Relaxed crystal structures

NiV2S4 (C2/m), relaxed in PBE:
{"group": "I2/m", "cell": {"a": 5.853, "b": 3.229, "c": 10.975, "beta": 92.77}, "sites": [["Ni", "2a", 0, 0, 0], ["V", "4i", 0.9483, 0, 0.2579], ["S", "4i", 0.3417, 0, 0.3613], ["S", "4i", 0.3393, 0, 0.8925]]}

NiSiS (P213), relaxed in PBE:
{"group": "P2_13", "cell": {"a": 5.538}, "sites": [["Ni", "4a", -0.0012, -0.0012, -0.0012], ["Si", "4a", 0.6111, 0.6111, 0.6111], ["S", "4a", 0.378, 0.378, 0.378]]}

Ni2B3S3 (R-3), relaxed in PBE:
{"group": "R-3", "cell": {"a": 10.599, "c": 6.304}, "sites": [["Ni", "3b", 0, 0, 0.5], ["Ni", "9d", 0.5, 0, 0.5], ["B", "18f", 0.1271, 0.9202, 0.4412], ["S", "18f", 0.0752, 0.8117, 0.159]]}

NiB2S2 (P-3m1), relaxed in PBE:
{"group": "P-3m1", "cell": {"a": 3.245, "c": 6.622}, "sites": [["Ni", "1a", 0, 0, 0], ["S", "2d", "1/3", "2/3", 0.1888], ["B", "2d", "1/3", "2/3", 0.4669]]}

NiB2S2 (P3m1), relaxed in PBE:
{"group": "P3m1", "cell": {"a": 2.989, "c": 7.449}, "sites": [["Ni", "1a", 0, 0, 0], ["S", "1a", 0, 0, 0.2887], ["B", "1b", "1/3", "2/3", 0.4049], ["B", "1b", "1/3", "2/3", 0.6327], ["S", "1c", "2/3", "1/3", 0.7573]]}

NiB2S2 (P-6m2), no spin, relaxed in PBE:
{"group": "P-6m2", "cell": {"a": 3.009, "c": 7.67}, "sites": [["Ni", "1a", 0, 0, 0], ["S", "2g", 0, 0, 0.2751], ["B", "2h", "1/3", "2/3", 0.3882]]}
